Relaxed structures from a DFT study of SiH3Cl adsorbed on Si-terminated TaSi2(10-12)

They can include metastable forms and reference structures, such as a clean host or a free molecule. Learned potentials proposed many of the starting structures, and made any amorphous part.

A slab (ClH3Si61Ta27), relaxed in rev-vdW-DF2 with the first 45 atoms held:
92
Lattice="14.3049 0 0 -4.6427 10.6756 0 0 0 22.5" pbc="T T F"
Si 10.787 1.638 6
Si 6.519 2.264 6.038
Si -0.298 5.197 6
Si 9.74 5.822 6.038
Si 2.923 8.755 6
Si -1.344 9.381 6.038
Si 13.721 0.529 6.488
Si 2.636 4.087 6.488
Si 5.857 7.646 6.488
Ta 8.317 0.564 6.88
Si 4.068 1.101 6.86
Ta 11.538 4.123 6.88
Si 7.289 4.66 6.86
Ta 0.454 7.681 6.88
Si 10.509 8.218 6.86
Ta 0.257 3.004 7.31
Ta 3.478 6.563 7.31
Ta 6.698 10.121 7.31
Ta 1.67 0.107 7.74
Ta 4.891 3.665 7.74
Ta 8.112 7.224 7.74
Si 9.069 3.049 7.759
Si -2.015 6.607 7.759
Si 1.205 10.166 7.759
Si 12.182 1.921 8.132
Si 1.098 5.48 8.132
Si 4.319 9.038 8.132
Si 6.761 2.045 8.581
Si 2.493 2.671 8.62
Si 9.981 5.604 8.581
Si 5.714 6.229 8.62
Si -1.103 9.162 8.581
Si 8.935 9.788 8.62
Si 9.695 0.936 9.069
Si -1.389 4.494 9.069
Si 1.831 8.053 9.069
Si 0.042 1.508 9.442
Si 3.263 5.067 9.442
Si 6.483 8.625 9.442
Ta 4.291 0.971 9.461
Ta 7.512 4.53 9.461
Ta 10.733 8.088 9.461
Ta 10.536 3.411 9.891
Ta -0.548 6.97 9.891
Ta 2.672 10.528 9.891
Ta 11.954 0.519 10.312
Si 5.037 3.435 10.305
Ta 0.862 4.074 10.304
Si 8.293 7.009 10.341
Ta 4.083 7.639 10.296
Si -2.824 10.563 10.314
Si 8.177 2.331 10.699
Si 11.393 5.883 10.741
Si 0.311 9.451 10.684
Si 12.773 3.094 11.182
Si 5.905 6.004 11.184
Si 1.701 6.636 11.155
Si 9.135 9.539 11.25
Si 4.913 10.203 11.177
Si 2.697 2.457 11.264
Si 5.641 1.359 11.716
Si 8.863 4.92 11.708
Si -2.211 8.475 11.697
Ta 0.274 1.409 12.025
Ta 3.506 4.962 12.022
Ta 6.707 8.525 12.024
Si 10.417 1.906 12.2
Si -0.667 5.467 12.204
Si 2.549 9.039 12.198
Ta 3.324 0.229 12.393
Ta 6.527 3.795 12.372
Ta 9.773 7.329 12.548
Ta 7.903 0.897 12.834
Ta 0.082 8.047 12.818
Si 1.132 3.834 12.948
Si 4.351 7.371 12.937
Si 12.205 0.223 12.969
Ta 11.116 4.492 12.955
Si 4.149 2.664 13.246
Si 7.212 6.233 13.206
Si -3.71 9.84 13.204
Si 8.815 3.243 13.548
Si 12.715 2.56 13.575
Si 1.718 6.232 13.559
Si -2.069 6.942 13.597
Si 4.854 9.728 13.583
Si 1.008 10.431 13.615
H 9.407 7.554 14.394
H 11.108 4.716 14.849
Si 10.132 6.086 14.915
H 10.974 6.73 15.966
Cl 8.525 5.375 16.11

A slab (ClH3Si61Ta27), relaxed in rev-vdW-DF2 with the first 45 atoms held:
92
Lattice="14.3049 0 0 -4.6427 10.6756 0 0 0 22.5" pbc="T T F"
Si 10.787 1.638 6
Si 6.519 2.264 6.038
Si -0.298 5.197 6
Si 9.74 5.822 6.038
Si 2.923 8.755 6
Si -1.344 9.381 6.038
Si 13.721 0.529 6.488
Si 2.636 4.087 6.488
Si 5.857 7.646 6.488
Ta 8.317 0.564 6.88
Si 4.068 1.101 6.86
Ta 11.538 4.123 6.88
Si 7.289 4.66 6.86
Ta 0.454 7.681 6.88
Si 10.509 8.218 6.86
Ta 0.257 3.004 7.31
Ta 3.478 6.563 7.31
Ta 6.698 10.121 7.31
Ta 1.67 0.107 7.74
Ta 4.891 3.665 7.74
Ta 8.112 7.224 7.74
Si 9.069 3.049 7.759
Si -2.015 6.607 7.759
Si 1.205 10.166 7.759
Si 12.182 1.921 8.132
Si 1.098 5.48 8.132
Si 4.319 9.038 8.132
Si 6.761 2.045 8.581
Si 2.493 2.671 8.62
Si 9.981 5.604 8.581
Si 5.714 6.229 8.62
Si -1.103 9.162 8.581
Si 8.935 9.788 8.62
Si 9.695 0.936 9.069
Si -1.389 4.494 9.069
Si 1.831 8.053 9.069
Si 0.042 1.508 9.442
Si 3.263 5.067 9.442
Si 6.483 8.625 9.442
Ta 4.291 0.971 9.461
Ta 7.512 4.53 9.461
Ta 10.733 8.088 9.461
Ta 10.536 3.411 9.891
Ta -0.548 6.97 9.891
Ta 2.672 10.528 9.891
Ta 11.954 0.519 10.311
Si 5.037 3.437 10.307
Ta 0.861 4.074 10.304
Si 8.29 7.011 10.341
Ta 4.084 7.638 10.297
Si -2.823 10.563 10.315
Si 8.178 2.329 10.697
Si 11.393 5.885 10.742
Si 0.311 9.449 10.684
Si 12.772 3.093 11.183
Si 5.91 6.004 11.194
Si 1.7 6.639 11.159
Si 4.913 10.203 11.177
Si 2.698 2.457 11.263
Si 9.134 9.541 11.251
Si 5.643 1.36 11.715
Si 8.863 4.917 11.701
Si -2.21 8.478 11.694
Ta 0.274 1.409 12.026
Ta 3.505 4.964 12.023
Ta 6.707 8.526 12.025
Si 10.418 1.907 12.203
Si -0.661 5.464 12.204
Si 2.55 9.038 12.2
Ta 3.327 0.23 12.393
Ta 6.531 3.793 12.378
Ta 9.775 7.325 12.545
Ta 7.905 0.9 12.834
Ta 0.079 8.048 12.82
Si 1.136 3.834 12.948
Si 4.35 7.371 12.938
Si 12.204 0.227 12.971
Ta 11.116 4.499 12.96
Si 4.149 2.665 13.247
Si 7.228 6.235 13.212
Si -3.706 9.84 13.203
Si 8.816 3.246 13.545
Si 12.721 2.567 13.578
Si 1.712 6.232 13.565
Si -2.07 6.936 13.597
Si 4.856 9.731 13.582
Si 1.009 10.431 13.614
H 9.402 7.556 14.38
H 11.068 4.719 14.847
Si 9.998 6.027 14.878
H 8.818 5.507 15.628
Cl 11.105 6.921 16.456

A slab (ClH3Si61Ta27), relaxed in rev-vdW-DF2 with the first 45 atoms held:
92
Lattice="14.3049 0 0 -4.6427 10.6756 0 0 0 22.5" pbc="T T F"
Si 10.787 1.638 6
Si 6.519 2.264 6.038
Si -0.298 5.197 6
Si 9.74 5.822 6.038
Si 2.923 8.755 6
Si -1.344 9.381 6.038
Si 13.721 0.529 6.488
Si 2.636 4.087 6.488
Si 5.857 7.646 6.488
Ta 8.317 0.564 6.88
Si 4.068 1.101 6.86
Ta 11.538 4.123 6.88
Si 7.289 4.66 6.86
Ta 0.454 7.681 6.88
Si 10.509 8.218 6.86
Ta 0.257 3.004 7.31
Ta 3.478 6.563 7.31
Ta 6.698 10.121 7.31
Ta 1.67 0.107 7.74
Ta 4.891 3.665 7.74
Ta 8.112 7.224 7.74
Si 9.069 3.049 7.759
Si -2.015 6.607 7.759
Si 1.205 10.166 7.759
Si 12.182 1.921 8.132
Si 1.098 5.48 8.132
Si 4.319 9.038 8.132
Si 6.761 2.045 8.581
Si 2.493 2.671 8.62
Si 9.981 5.604 8.581
Si 5.714 6.229 8.62
Si -1.103 9.162 8.581
Si 8.935 9.788 8.62
Si 9.695 0.936 9.069
Si -1.389 4.494 9.069
Si 1.831 8.053 9.069
Si 0.042 1.508 9.442
Si 3.263 5.067 9.442
Si 6.483 8.625 9.442
Ta 4.291 0.971 9.461
Ta 7.512 4.53 9.461
Ta 10.733 8.088 9.461
Ta 10.536 3.411 9.891
Ta -0.548 6.97 9.891
Ta 2.672 10.528 9.891
Ta 11.946 0.517 10.308
Si 5.061 3.446 10.342
Ta 0.862 4.078 10.297
Si 8.264 7.009 10.316
Ta 4.086 7.639 10.3
Si -2.822 10.558 10.306
Si 8.19 2.292 10.732
Si 11.404 5.888 10.688
Si 0.315 9.447 10.694
Si 2.691 2.45 11.208
Si 12.78 3.082 11.166
Si 5.909 6 11.236
Si 1.691 6.646 11.172
Si 4.901 10.216 11.191
Si 9.146 9.582 11.26
Si 5.672 1.37 11.717
Si 8.898 4.908 11.661
Si -2.209 8.48 11.707
Ta 0.288 1.41 12.021
Ta 3.489 4.966 12.023
Ta 6.721 8.54 12.017
Si 10.413 1.909 12.243
Si -0.67 5.478 12.198
Si 2.554 9.03 12.202
Ta 3.32 0.234 12.373
Ta 9.79 7.353 12.385
Ta 6.534 3.827 12.544
Ta 11.157 4.489 12.835
Ta 0.046 8.02 12.833
Si 1.14 3.812 12.938
Si 4.327 7.355 12.944
Si 12.23 0.272 12.953
Ta 7.915 0.913 12.959
Si 7.452 6.316 13.14
Si 4.055 2.656 13.221
Si -3.701 9.788 13.242
Si 12.784 2.662 13.57
Si 8.932 3.417 13.571
Si 1.651 6.181 13.575
Si -2.199 6.871 13.617
Si 4.918 9.71 13.577
Si 0.96 10.366 13.559
H 6.022 4.67 14.13
Si 6.571 3.248 15.105
Cl 7.817 1.391 15.591
H 5.318 2.788 15.795
H 7.269 4.156 16.068
